Relaxed structures from a DFT study of a Si dangling bond (backed by three Si, a centre of the Pb family) near the interface of nitrided SiO2 on Si(110)

They can include metastable forms and reference structures, such as a clean host or a free molecule. Learned potentials proposed many of the starting structures, and made any amorphous part.

A periodic cell (H7N16O136Si310, charge +1), relaxed in HSE06:
469
Lattice="10.8886 11.5491 0 -10.8886 11.5491 0 -0.726 -0.4287 31.4864" pbc="T T T"
Si 1.332 7.776 0.55
Si 1.333 19.326 0.547
Si 2.54 5.65 0.696
Si 2.54 17.2 0.695
Si -2.923 5.516 0.948
Si -4.208 7.494 0.941
Si 6.681 7.495 0.941
Si -8.074 9.536 0.895
Si 2.814 9.535 0.897
Si -4.347 11.329 0.939
Si 6.542 11.328 0.94
Si -3.149 13.317 0.875
Si 7.739 13.317 0.877
Si -2.923 17.065 0.946
Si -9.632 11.352 0.996
Si 1.257 11.352 0.996
Si 1.083 3.866 1.095
Si -2.92 9.45 1.052
Si 7.969 9.45 1.051
Si -8.534 13.444 1.074
Si 2.355 13.444 1.074
Si 1.083 15.416 1.094
Si -4.383 15.25 1.174
Si 6.505 15.25 1.175
Si -0.103 7.617 2.611
Si -0.104 19.167 2.611
Si -1.57 1.779 2.701
Si 3.834 5.714 2.742
Si -1.57 13.328 2.699
Si 3.834 17.263 2.741
Si -1.533 5.717 2.824
Si -1.533 17.266 2.823
Si -0.285 3.751 2.936
Si -5.585 7.541 2.858
Si 5.304 7.541 2.858
Si -6.923 9.475 2.907
Si -1.521 9.497 2.915
Si 3.966 9.475 2.908
Si -5.67 11.429 2.88
Si -0.156 11.421 2.886
Si 5.219 11.429 2.881
Si 10.732 11.421 2.886
Si -7.095 13.324 2.947
Si 3.794 13.325 2.947
Si -0.285 15.301 2.934
Si -1.521 21.046 2.916
Si -5.784 15.29 2.989
Si 5.104 15.29 2.991
Si 2.489 5.673 4.685
Si 1.139 7.59 4.654
Si -2.912 13.358 4.673
Si 7.977 13.359 4.676
Si -2.91 17.233 4.75
Si 2.49 17.223 4.685
Si 1.139 19.139 4.653
Si 1.15 3.728 4.791
Si -2.91 5.684 4.752
Si -4.272 7.58 4.792
Si 6.617 7.581 4.792
Si -8.377 9.492 4.754
Si -2.913 9.5 4.807
Si 2.511 9.492 4.755
Si 7.976 9.501 4.807
Si -9.733 11.423 4.824
Si -4.261 11.44 4.76
Si 1.156 11.423 4.824
Si 6.628 11.44 4.761
Si -4.274 15.296 4.78
Si 1.15 15.277 4.789
Si 6.615 15.295 4.781
Si -8.397 13.345 4.868
Si 2.492 13.345 4.868
Si -1.568 1.813 6.633
Si 3.871 5.659 6.619
Si -0.209 7.587 6.619
Si -1.567 13.362 6.629
Si 3.872 17.208 6.619
Si -0.209 19.137 6.618
Si -0.207 3.736 6.697
Si -1.561 5.66 6.679
Si -5.657 7.583 6.683
Si 5.232 7.583 6.683
Si -7.01 9.508 6.673
Si -1.571 9.504 6.724
Si 3.879 9.509 6.674
Si -5.638 11.43 6.684
Si -0.221 11.428 6.714
Si 5.251 11.43 6.686
Si 10.668 11.428 6.715
Si -6.989 13.361 6.736
Si 3.9 13.361 6.736
Si -5.635 15.293 6.694
Si -0.207 15.286 6.694
Si 5.255 15.293 6.696
Si -1.561 17.211 6.677
Si -1.571 21.054 6.725
Si 1.164 3.733 8.6
Si -2.921 5.664 8.606
Si 2.516 5.661 8.551
Si -4.293 7.579 8.603
Si 1.156 7.586 8.554
Si 6.595 7.582 8.603
Si -8.375 9.512 8.589
Si -2.935 9.503 8.636
Si 2.514 9.511 8.59
Si 7.954 9.504 8.637
Si -9.73 11.438 8.618
Si -4.288 11.43 8.617
Si 1.16 11.437 8.616
Si 6.601 11.432 8.62
Si -8.363 13.358 8.643
Si -2.932 13.359 8.561
Si 2.525 13.358 8.643
Si 7.96 13.359 8.569
Si -4.282 15.291 8.605
Si 1.165 15.283 8.597
Si 6.607 15.29 8.608
Si -2.923 17.215 8.603
Si 2.517 17.211 8.551
Si 1.156 19.136 8.553
Si -1.561 1.808 10.493
Si -0.198 3.732 10.509
Si -1.557 5.662 10.529
Si 3.869 5.663 10.48
Si -5.659 7.586 10.511
Si -0.197 7.587 10.501
Si 5.228 7.586 10.511
Si -7.018 9.509 10.512
Si -1.563 9.507 10.549
Si 3.872 9.51 10.512
Si -11.091 11.435 10.533
Si -5.654 11.428 10.547
Si -0.204 11.432 10.528
Si -1.556 13.357 10.48
Si -5.657 15.289 10.507
Si -0.201 15.285 10.503
Si 5.236 15.288 10.513
Si -1.558 17.216 10.525
Si 3.872 17.211 10.479
Si -0.197 19.141 10.5
Si 5.237 11.429 10.552
Si -7.005 13.358 10.563
Si 3.885 13.358 10.562
Si -1.563 21.061 10.551
Si 1.159 3.726 12.425
Si -2.933 5.668 12.448
Si 2.513 5.663 12.403
Si -4.291 7.591 12.423
Si 1.154 7.589 12.436
Si 6.595 7.602 12.423
Si -8.366 9.519 12.44
Si 2.523 9.512 12.44
Si 1.164 11.434 12.444
Si 7.955 13.35 12.407
Si -2.95 13.351 12.379
Si -4.286 15.285 12.406
Si 1.166 15.278 12.412
Si 6.607 15.278 12.413
Si -2.938 17.224 12.442
Si 2.515 17.218 12.401
Si 1.155 19.144 12.434
Si -2.925 9.508 12.476
Si 7.965 9.514 12.479
Si -9.73 11.436 12.452
Si -4.291 11.427 12.477
Si 6.6 11.434 12.482
Si -8.362 13.348 12.488
Si 2.527 13.348 12.488
Si -1.603 1.781 14.338
Si -0.269 3.718 14.285
Si 3.915 5.666 14.29
Si -5.632 7.611 14.345
Si 5.255 7.611 14.347
Si -6.981 9.54 14.347
Si 3.908 9.549 14.345
Si -0.22 11.426 14.346
Si -1.585 13.332 14.287
Si -5.669 15.264 14.295
Si -0.276 15.281 14.266
Si 5.229 15.266 14.307
Si 3.919 17.21 14.285
Si -1.58 5.663 14.379
Si -0.208 7.586 14.372
Si -1.562 9.51 14.404
Si -11.103 11.437 14.358
Si -7.009 13.33 14.432
Si 3.888 13.332 14.424
Si -1.58 17.228 14.37
Si -0.208 19.151 14.369
Si -1.563 21.074 14.408
Si -5.601 11.431 14.452
Si 5.296 11.432 14.462
Si 1.112 3.735 16.141
Si 2.498 5.622 16.138
Si 1.136 15.286 16.096
Si 2.502 17.195 16.138
Si -4.21 7.625 16.224
Si 1.272 7.609 16.203
Si 6.682 7.646 16.222
Si -8.346 9.58 16.244
Si 2.543 9.567 16.249
Si -3.001 13.335 16.208
Si 6.585 15.244 16.197
Si -4.316 15.274 16.189
Si 1.269 19.171 16.202
Si -2.973 5.642 16.291
Si -9.815 11.422 16.32
Si 1.082 11.438 16.296
Si 7.947 13.343 16.279
Si -8.472 13.363 16.3
Si 2.432 13.367 16.303
Si -2.973 17.204 16.278
Si -2.818 9.513 16.403
Si 8.076 9.527 16.414
Si -4.293 11.359 16.466
Si 6.61 11.389 16.469
Si -1.322 13.412 17.782
Si 3.927 5.639 17.952
Si -5.675 7.568 18
Si 5.213 7.569 17.994
Si 3.924 17.187 17.957
Si -0.165 3.777 18.07
Si -1.457 5.706 18.071
Si 0.017 7.494 18.142
Si -5.666 15.256 18.081
Si 5.223 15.263 18.081
Si -0.133 15.4 18.056
Si -1.47 17.302 18.066
Si 0.013 19.079 18.144
Si -1.573 1.881 18.177
Si -7.104 9.385 18.229
Si 3.786 9.39 18.233
Si -7.154 13.33 18.231
Si 3.739 13.334 18.241
Si -0.261 -0.051 18.304
Si -0.248 11.435 18.329
Si -5.819 11.451 18.343
Si 5.076 11.453 18.341
Si -1.427 9.345 18.364
Si -1.409 20.947 18.373
O 0.923 3.975 19.303
O -4.553 15.539 19.296
O 0.925 15.513 19.303
O 6.318 15.564 19.304
H -2.437 1.946 19.387
O 3.2 5.824 19.415
O -8.144 8.905 19.428
O 2.743 8.909 19.429
O 3.194 17.371 19.419
O -4.965 7.473 19.473
O 5.922 7.48 19.468
O -10.181 11.808 19.592
O 0.679 11.821 19.61
O -1.822 5.941 19.685
O -2.272 9.036 19.738
O -1.82 17.485 19.683
O -2.265 20.59 19.738
N 0.654 7.095 19.756
N 0.652 18.647 19.753
O -5.268 11.96 19.862
O 5.606 11.953 19.87
N -7.735 12.963 19.887
N 3.142 12.96 19.892
Si 1.857 8.073 20.526
Si 1.854 19.627 20.527
Si -9.236 12.605 20.625
Si 1.648 12.609 20.639
Si -0.61 6.343 20.725
Si -0.609 17.902 20.726
Si -6.282 12.841 20.83
Si 4.6 12.84 20.835
Si 1.037 3.921 20.926
Si 1.035 15.475 20.935
Si -4.895 15.585 20.892
Si 5.984 15.589 20.899
Si 3.443 5.684 21.013
Si -4.985 7.141 21.048
Si 5.91 7.139 21.041
Si 3.439 17.238 21.018
O -5.948 14.399 21.098
O 4.93 14.4 21.093
O 0.898 2.348 21.275
N -5.709 5.552 21.312
Si -2.355 8.466 21.267
O 0.887 13.902 21.279
N -5.7 17.096 21.299
Si -2.356 20.023 21.262
O 2.5 4.435 21.434
O 1.109 9.239 21.376
O 2.497 15.986 21.437
O 1.107 20.791 21.376
O -3.472 7.328 21.503
O -3.465 18.873 21.49
N -0.234 4.892 21.593
N -0.238 16.445 21.589
O -3.578 3.559 21.701
N 2.834 7.168 21.672
O -1.06 7.582 21.679
O -3.562 15.104 21.687
N 2.826 18.719 21.675
O -1.061 19.136 21.681
O -5.75 8.301 21.883
O 5.149 8.294 21.884
O -8.89 11.66 21.872
O 1.979 11.661 21.884
O -2.601 9.78 22.145
O 8.275 9.779 22.151
O -6.221 12.215 22.308
O 4.656 12.221 22.316
O -2.646 12.466 22.312
O 8.235 12.466 22.326
Si -9.184 10.224 22.506
Si 1.707 10.216 22.511
Si -3.094 2.432 22.79
Si -7.087 8.131 22.776
Si 3.809 8.128 22.772
Si -3.088 13.98 22.784
O -7.816 9.544 23.036
O 3.085 9.546 23.024
Si -2.843 11.035 23.111
Si 8.036 11.033 23.118
Si -0.893 4.518 23.161
Si -0.894 16.069 23.161
O -1.726 3.115 23.348
O -1.72 14.662 23.345
O -1.918 5.668 23.642
O -1.922 17.216 23.64
O -10.226 10.426 23.684
O 0.677 10.402 23.701
O -4.348 11.053 23.715
O 6.53 11.053 23.719
Si -5.377 12.31 23.689
Si 5.505 12.312 23.695
O -4.409 13.657 23.724
O 6.472 13.658 23.732
O 0.461 4.48 24.058
O 0.463 16.033 24.052
O -6.665 7.574 24.236
O 4.225 7.576 24.236
O 9.053 10.849 24.347
O -1.824 10.857 24.338
O -4.154 6.836 24.527
O -4.153 18.388 24.528
Si -0.341 10.604 24.909
O -6.465 12.216 24.89
O 4.416 12.217 24.895
Si -0.345 22.158 24.903
Si -2.744 6.15 24.956
Si -2.742 17.704 24.956
Si -5.573 6.985 25.286
Si 5.316 6.987 25.287
Si 0.908 5.168 25.443
O 0.775 6.801 25.421
Si 0.911 16.716 25.441
O 0.78 18.349 25.419
O -6.108 5.538 25.7
O 4.782 5.54 25.701
O -1.857 7.278 25.69
O -1.85 18.833 25.682
O 0.037 0.385 25.752
O 2.374 4.616 25.847
H -3.021 5.009 25.837
O -0.227 9.284 25.839
O 0.043 11.931 25.754
O 2.375 16.16 25.845
H -3.018 16.566 25.841
O -0.212 20.834 25.828
Si -0.384 7.706 26.164
Si -0.377 19.258 26.158
O -5.894 10.136 26.324
O 4.991 10.136 26.326
Si -6.746 11.483 26.311
Si 4.139 11.482 26.315
O -0.253 4.723 26.479
O -0.252 16.269 26.475
Si 3.807 4.693 26.633
Si 3.807 16.24 26.632
O -5.355 7.746 26.708
O 5.534 7.747 26.71
O -8.266 11.045 26.716
O 2.619 11.043 26.721
O -6.239 14.871 26.854
O 4.651 14.869 26.855
Si -0.438 0.778 27.246
Si -0.437 12.325 27.247
Si -5.27 9.175 27.448
Si 5.618 9.176 27.45
O -1.918 11.675 27.395
O 8.97 11.677 27.397
O -0.459 2.356 27.505
O -6.185 12.395 27.505
O 4.702 12.393 27.509
O -0.459 13.904 27.503
O -3.747 9.656 27.687
O 7.14 9.659 27.687
O -0.285 7.457 27.758
O -0.283 19.011 27.753
Si -0.204 3.906 27.855
Si -0.205 15.454 27.852
O 3.538 5.334 28.099
Si -8.985 10.719 28.149
Si -6.045 13.867 28.111
Si 4.843 13.867 28.113
O 3.537 16.882 28.097
Si 1.901 10.717 28.154
O -10.267 11.678 28.291
O 0.619 11.678 28.296
O -9.399 9.179 28.411
O 1.486 9.178 28.414
Si -2.687 10.65 28.378
Si 8.201 10.651 28.379
O 1.244 4.149 28.503
O 1.243 15.699 28.502
O -1.307 4.519 28.865
O -6.095 9.202 28.869
O 4.793 9.202 28.871
O -1.308 16.068 28.862
Si 0.682 7.875 28.979
O -1.55 9.724 29.049
O -4.688 13.836 28.989
O 6.2 13.835 28.991
Si 0.683 19.427 28.975
O -1.55 21.273 29.048
Si 2.294 5.207 29.137
O -7.248 14.274 29.091
O 3.64 14.275 29.092
Si 2.293 16.756 29.136
O 1.731 6.7 29.271
O -7.925 11.038 29.347
O 1.731 18.249 29.268
O 2.961 11.036 29.351
O -3.446 11.547 29.483
O 7.444 11.546 29.486
O -2.294 2.387 29.83
O -2.293 13.935 29.829
Si -3.638 13.074 29.989
Si 7.25 13.074 29.992
Si -6.897 9.988 30.057
Si 3.991 9.987 30.06
Si -1.77 3.848 30.257
Si -1.77 15.397 30.255
N -0.111 8.024 30.517
H -8.169 12.531 30.526
H 2.721 12.532 30.527
N -0.11 19.574 30.514
Si -1.219 9.339 30.575
Si -7.456 14.66 30.644
Si 3.432 14.661 30.645
Si -1.218 20.888 30.574
N 2.635 4.648 30.723
N 2.635 16.199 30.722
O -2.829 4.804 31.015
O -5.908 10.85 30.993
O 4.98 10.85 30.994
O -2.83 16.353 31.013
O -7.779 9.055 31.055
O 3.111 9.053 31.058
O -0.507 3.557 31.194
H -5.805 7.109 31.219
H 5.084 7.109 31.219
N -8.253 13.282 31.204
N 2.635 13.283 31.204
O -0.507 15.108 31.192
O -2.606 8.935 31.27
O -0.563 10.656 31.266
O -6.013 14.914 31.301
O 4.875 14.915 31.302
O -2.605 20.484 31.27
O -0.563 22.205 31.265

A periodic cell (H7N16O136Si310, net moment 1 μB), relaxed in HSE06:
469
Lattice="10.8886 11.5491 0 -10.8886 11.5491 0 -0.726 -0.4287 31.4864" pbc="T T T"
Si 1.331 7.777 0.55
Si 1.332 19.326 0.549
Si 2.54 5.65 0.697
Si 2.54 17.2 0.697
Si -2.922 5.515 0.949
Si -4.207 7.495 0.942
Si 6.682 7.495 0.942
Si -8.074 9.536 0.896
Si 2.815 9.535 0.897
Si -4.348 11.328 0.94
Si 6.541 11.328 0.94
Si -3.149 13.316 0.876
Si 7.739 13.317 0.877
Si -2.922 17.064 0.949
Si -9.631 11.352 0.997
Si 1.258 11.352 0.998
Si 1.083 3.866 1.096
Si -2.919 9.45 1.053
Si 7.969 9.45 1.053
Si -8.532 13.444 1.076
Si 2.357 13.444 1.076
Si 1.084 15.415 1.096
Si -4.383 15.25 1.175
Si 6.506 15.25 1.176
Si -0.102 7.618 2.612
Si -0.102 19.167 2.611
Si -1.57 1.779 2.702
Si 3.834 5.714 2.743
Si -1.569 13.328 2.7
Si 3.834 17.263 2.743
Si -1.532 5.717 2.825
Si -1.533 17.266 2.825
Si -0.284 3.752 2.937
Si -5.584 7.541 2.859
Si 5.305 7.541 2.859
Si -6.923 9.475 2.908
Si -1.52 9.497 2.917
Si 3.966 9.475 2.908
Si -5.669 11.429 2.881
Si -0.155 11.422 2.888
Si 5.22 11.429 2.882
Si 10.733 11.422 2.887
Si -7.093 13.324 2.948
Si 3.795 13.324 2.949
Si -0.284 15.301 2.937
Si -1.52 21.046 2.917
Si -5.783 15.29 2.991
Si 5.105 15.29 2.992
Si 2.491 5.673 4.687
Si 1.139 7.59 4.656
Si -2.91 13.358 4.675
Si 7.978 13.358 4.677
Si 2.491 17.222 4.687
Si 1.139 19.139 4.655
Si 1.151 3.728 4.792
Si -2.909 5.684 4.753
Si -4.272 7.58 4.794
Si 6.617 7.58 4.794
Si -8.376 9.492 4.756
Si -2.912 9.5 4.809
Si 2.513 9.492 4.757
Si 7.977 9.5 4.809
Si -9.733 11.423 4.826
Si -4.26 11.44 4.761
Si 1.156 11.423 4.826
Si 6.628 11.44 4.762
Si -4.273 15.295 4.782
Si 1.151 15.277 4.792
Si 6.615 15.295 4.783
Si -2.909 17.233 4.753
Si -8.396 13.345 4.869
Si 2.493 13.345 4.87
Si -1.568 1.813 6.635
Si 3.872 5.659 6.621
Si -0.208 7.588 6.621
Si -1.567 13.362 6.632
Si 3.872 17.208 6.621
Si -0.208 19.137 6.621
Si -0.206 3.736 6.699
Si -1.56 5.66 6.681
Si -5.656 7.582 6.685
Si 5.233 7.582 6.685
Si -7.009 9.508 6.676
Si -1.57 9.504 6.727
Si 3.88 9.508 6.676
Si -5.636 11.429 6.686
Si -0.219 11.428 6.718
Si 5.252 11.429 6.687
Si 10.669 11.428 6.718
Si -6.988 13.361 6.738
Si 3.9 13.361 6.739
Si -5.633 15.293 6.697
Si -0.206 15.285 6.699
Si 5.256 15.293 6.698
Si -1.56 17.21 6.681
Si -1.571 21.053 6.727
Si 1.165 3.733 8.602
Si -2.921 5.665 8.608
Si 2.518 5.661 8.555
Si -4.293 7.58 8.606
Si 1.157 7.585 8.557
Si 6.595 7.58 8.606
Si -8.373 9.511 8.592
Si -2.933 9.503 8.64
Si 2.515 9.511 8.592
Si 7.955 9.503 8.64
Si -9.729 11.437 8.621
Si -4.287 11.431 8.621
Si 1.16 11.437 8.622
Si 6.601 11.431 8.622
Si -8.362 13.358 8.645
Si -2.929 13.358 8.566
Si 2.527 13.358 8.646
Si 7.96 13.358 8.57
Si -4.281 15.29 8.609
Si 1.165 15.282 8.602
Si 6.607 15.29 8.611
Si -2.921 17.214 8.607
Si 2.518 17.21 8.555
Si 1.157 19.135 8.556
Si -1.56 1.807 10.494
Si -0.198 3.733 10.51
Si -1.557 5.663 10.531
Si 3.871 5.662 10.483
Si -5.659 7.585 10.515
Si -0.196 7.589 10.504
Si 5.229 7.586 10.515
Si -7.017 9.509 10.515
Si 3.871 9.51 10.517
Si -11.09 11.433 10.534
Si -0.201 11.434 10.536
Si -1.559 13.357 10.488
Si -5.653 15.288 10.513
Si -0.198 15.282 10.511
Si 5.235 15.288 10.515
Si -1.556 17.212 10.53
Si 3.871 17.21 10.484
Si -0.196 19.138 10.503
Si -1.561 9.51 10.553
Si -5.651 11.429 10.552
Si 5.237 11.429 10.554
Si -7.004 13.357 10.565
Si 3.884 13.357 10.567
Si -1.562 21.059 10.553
Si 1.161 3.726 12.425
Si -2.934 5.669 12.449
Si 2.514 5.665 12.405
Si -4.288 7.596 12.424
Si 1.154 7.592 12.439
Si 6.6 7.595 12.424
Si -8.365 9.516 12.443
Si 2.522 9.517 12.444
Si -2.934 13.35 12.398
Si 7.955 13.349 12.406
Si -4.281 15.279 12.412
Si 1.159 15.275 12.428
Si 6.607 15.278 12.416
Si -2.933 17.218 12.448
Si 2.513 17.213 12.406
Si 1.155 19.141 12.439
Si -2.922 9.511 12.48
Si 7.965 9.511 12.48
Si -9.729 11.435 12.453
Si -4.286 11.432 12.481
Si 1.158 11.436 12.458
Si 6.601 11.433 12.484
Si -8.361 13.348 12.49
Si 2.526 13.348 12.493
Si -1.602 1.781 14.337
Si -0.27 3.72 14.284
Si 3.918 5.663 14.29
Si -5.629 7.611 14.343
Si 5.257 7.609 14.344
Si -6.976 9.543 14.347
Si 3.913 9.542 14.346
Si -1.606 13.33 14.33
Si -5.663 15.264 14.303
Si -0.274 15.268 14.287
Si 5.224 15.263 14.307
Si 3.922 17.215 14.287
Si -1.579 5.666 14.379
Si -0.21 7.593 14.373
Si -1.562 9.52 14.41
Si -11.104 11.435 14.358
Si -0.219 11.436 14.364
Si -7.004 13.33 14.43
Si 3.88 13.33 14.434
Si -1.579 17.217 14.379
Si -0.21 19.143 14.372
Si -1.562 21.07 14.409
Si -5.594 11.432 14.458
Si 5.292 11.433 14.46
Si 1.116 3.735 16.137
Si 2.494 5.627 16.133
Si 1.12 15.289 16.134
Si 2.498 17.181 16.129
Si -4.205 7.635 16.22
Si 1.274 7.614 16.201
Si 6.683 7.637 16.219
Si -8.347 9.575 16.241
Si 2.542 9.574 16.239
Si -4.306 15.25 16.191
Si 6.584 15.247 16.194
Si 1.273 19.164 16.2
Si -2.976 5.647 16.288
Si -9.812 11.421 16.317
Si 1.072 11.42 16.324
Si -2.952 13.344 16.273
Si 7.943 13.344 16.274
Si -8.47 13.362 16.296
Si 2.413 13.362 16.302
Si -2.977 17.198 16.287
Si -2.817 9.522 16.411
Si 8.072 9.524 16.411
Si -4.279 11.386 16.465
Si 6.61 11.388 16.466
Si 3.924 5.641 17.947
Si 3.922 17.191 17.946
Si -5.678 7.569 17.991
Si 5.211 7.57 17.989
Si -0.167 3.782 18.061
Si -1.454 5.715 18.061
Si 0.006 7.514 18.134
Si -1.534 13.432 18.108
Si -5.668 15.262 18.073
Si -0.168 15.34 18.06
Si 5.218 15.263 18.075
Si -1.458 17.268 18.062
Si 0.005 19.064 18.134
Si -1.571 1.882 18.168
Si -7.103 9.39 18.224
Si 3.785 9.39 18.224
Si -7.151 13.333 18.228
Si 3.735 13.333 18.231
Si -0.264 -0.054 18.298
Si -5.814 11.454 18.335
Si -0.273 11.489 18.311
Si 5.073 11.454 18.336
Si -1.412 9.386 18.368
Si -1.405 20.94 18.365
O 0.92 3.979 19.297
O 0.915 15.523 19.297
O -4.568 15.556 19.297
O 6.314 15.562 19.301
H -2.435 1.948 19.379
O 3.198 5.829 19.412
O -8.142 8.911 19.427
O 2.747 8.911 19.427
O 3.196 17.377 19.411
O -4.971 7.475 19.467
O 5.92 7.477 19.465
O -10.187 11.808 19.59
O 0.698 11.809 19.594
O -1.821 5.939 19.678
N 0.651 7.1 19.747
O -2.272 9.037 19.733
O -1.823 17.492 19.679
N 0.65 18.65 19.747
O -2.264 20.595 19.734
O -5.277 11.954 19.864
O 5.608 11.953 19.866
N -7.74 12.966 19.885
N 3.145 12.966 19.887
Si 1.853 8.077 20.517
Si 1.852 19.628 20.517
Si -9.241 12.607 20.619
Si 1.645 12.608 20.623
Si -0.61 6.349 20.715
Si -0.611 17.9 20.717
Si -6.286 12.841 20.826
Si 4.599 12.841 20.828
Si 1.034 3.924 20.918
Si 1.031 15.473 20.919
Si -4.902 15.589 20.89
Si 5.981 15.591 20.893
Si 3.44 5.688 21.008
Si -4.986 7.14 21.04
Si 5.907 7.14 21.038
Si 3.435 17.238 21.009
O -5.95 14.398 21.1
O 4.935 14.398 21.102
O 0.893 2.352 21.271
N -5.712 5.552 21.308
Si -2.358 8.468 21.256
O 0.892 13.901 21.275
N -5.706 17.1 21.304
Si -2.354 20.022 21.254
O 2.497 4.438 21.43
O 1.107 9.24 21.374
O 2.493 15.988 21.43
O 1.106 20.791 21.372
O -3.473 7.326 21.497
O -3.47 18.881 21.492
N -0.235 4.897 21.588
N -0.237 16.447 21.588
O -3.576 3.566 21.697
N 2.827 7.171 21.669
O -1.064 7.582 21.675
O -3.571 15.112 21.692
N 2.825 18.721 21.67
O -1.062 19.134 21.677
O -5.747 8.299 21.883
O 5.144 8.297 21.881
O -8.902 11.666 21.874
O 1.985 11.665 21.876
O -2.606 9.775 22.148
O 8.283 9.778 22.148
O -6.228 12.217 22.308
O 4.659 12.218 22.31
O -2.65 12.466 22.314
O 8.235 12.469 22.318
Si -9.184 10.224 22.499
Si 1.706 10.222 22.5
Si -3.094 2.436 22.781
Si -7.088 8.131 22.766
Si 3.803 8.13 22.765
Si -3.091 13.982 22.777
O -7.812 9.547 23.028
O 3.079 9.547 23.026
Si -2.848 11.034 23.106
Si 8.039 11.036 23.109
Si -0.894 4.52 23.152
Si -0.895 16.069 23.152
O -1.726 3.117 23.343
O -1.724 14.664 23.342
O -1.918 5.67 23.641
O -1.92 17.217 23.641
O -10.217 10.415 23.69
O 0.674 10.411 23.693
O -4.352 11.054 23.714
O 6.535 11.055 23.717
Si -5.379 12.312 23.683
Si 5.508 12.313 23.685
O -4.411 13.658 23.722
O 6.474 13.659 23.727
O 0.457 4.48 24.056
O 0.457 16.03 24.055
O -6.669 7.578 24.233
O 4.221 7.578 24.232
O -1.829 10.857 24.337
O 9.058 10.858 24.34
O -4.156 6.838 24.525
O -4.155 18.388 24.526
Si -0.343 10.607 24.899
O -6.465 12.22 24.89
O 4.421 12.22 24.892
Si -0.344 22.157 24.898
Si -2.745 6.152 24.951
Si -2.745 17.701 24.952
Si -5.577 6.989 25.279
Si 5.312 6.99 25.28
Si 0.905 5.168 25.439
O 0.773 6.801 25.421
Si 0.905 16.717 25.438
O 0.774 18.35 25.42
O -6.11 5.543 25.7
O 4.779 5.543 25.7
O -1.859 7.279 25.689
O -1.857 18.83 25.687
O 0.04 0.382 25.751
O 2.371 4.616 25.847
H -3.025 5.013 25.834
O -0.226 9.286 25.832
O 0.04 11.93 25.752
O 2.371 16.165 25.847
H -3.024 16.564 25.837
O -0.224 20.835 25.83
Si -0.386 7.709 26.159
Si -0.385 19.259 26.157
O -5.893 10.14 26.326
O 4.995 10.14 26.326
Si -6.746 11.486 26.308
Si 4.141 11.486 26.309
O -0.253 4.723 26.48
O -0.252 16.272 26.48
Si 3.804 4.695 26.631
Si 3.804 16.244 26.63
O -5.358 7.749 26.705
O 5.531 7.749 26.705
O -8.265 11.044 26.716
O 2.622 11.044 26.718
O -6.24 14.874 26.854
O 4.648 14.873 26.855
Si -0.437 0.776 27.244
Si -0.437 12.325 27.243
Si -5.271 9.176 27.447
Si 5.618 9.176 27.447
O -1.919 11.677 27.396
O 8.97 11.677 27.397
O -0.458 2.354 27.504
O -6.187 12.397 27.505
O 4.701 12.397 27.506
O -0.458 13.903 27.503
O -3.747 9.655 27.688
O 7.141 9.656 27.689
O -0.288 7.463 27.755
O -0.287 19.013 27.754
Si -0.204 3.904 27.854
Si -0.204 15.453 27.853
O 3.536 5.335 28.098
Si -8.984 10.718 28.148
Si 1.903 10.718 28.149
Si -6.047 13.87 28.11
Si 4.842 13.87 28.111
O 3.536 16.883 28.097
O -10.267 11.677 28.291
O 0.62 11.677 28.291
O -9.399 9.178 28.412
O 1.489 9.178 28.413
Si -2.688 10.651 28.377
Si 8.201 10.651 28.378
O 1.243 4.147 28.505
O 1.244 15.696 28.505
O -1.307 4.517 28.865
O -6.095 9.201 28.869
O 4.793 9.202 28.87
O -1.306 16.066 28.865
Si 0.68 7.877 28.976
O -1.55 9.727 29.049
O -4.689 13.837 28.989
O 6.199 13.837 28.989
Si 0.681 19.426 28.975
O -1.55 21.276 29.049
Si 2.292 5.207 29.137
O -7.248 14.276 29.091
O 3.64 14.276 29.092
Si 2.292 16.756 29.136
O 1.727 6.699 29.268
O -7.926 11.037 29.347
O 2.962 11.037 29.349
O 1.727 18.248 29.267
O -3.448 11.547 29.483
O 7.441 11.547 29.483
O -2.295 2.386 29.831
O -2.295 13.934 29.83
Si -3.641 13.074 29.99
Si 7.248 13.074 29.991
Si -6.897 9.987 30.057
Si 3.991 9.987 30.058
Si -1.77 3.846 30.258
Si -1.77 15.395 30.258
N -0.111 8.025 30.516
H -8.171 12.532 30.526
H 2.72 12.533 30.526
N -0.111 19.574 30.515
Si -1.218 9.34 30.575
Si -7.457 14.661 30.644
Si 3.432 14.662 30.645
Si -1.218 20.889 30.575
N 2.635 4.65 30.723
N 2.635 16.2 30.723
O -2.828 4.803 31.015
O -5.908 10.849 30.993
O 4.98 10.849 30.994
O -2.828 16.352 31.015
O -7.779 9.054 31.055
O 3.109 9.053 31.056
O -0.506 3.553 31.194
H -5.802 7.11 31.219
H 5.087 7.11 31.219
N -8.254 13.283 31.203
N 2.635 13.283 31.204
O -0.507 15.102 31.194
O -2.606 8.937 31.27
O -0.562 10.657 31.267
O -6.014 14.914 31.302
O 4.875 14.915 31.303
O -2.605 20.486 31.27
O -0.562 22.206 31.266
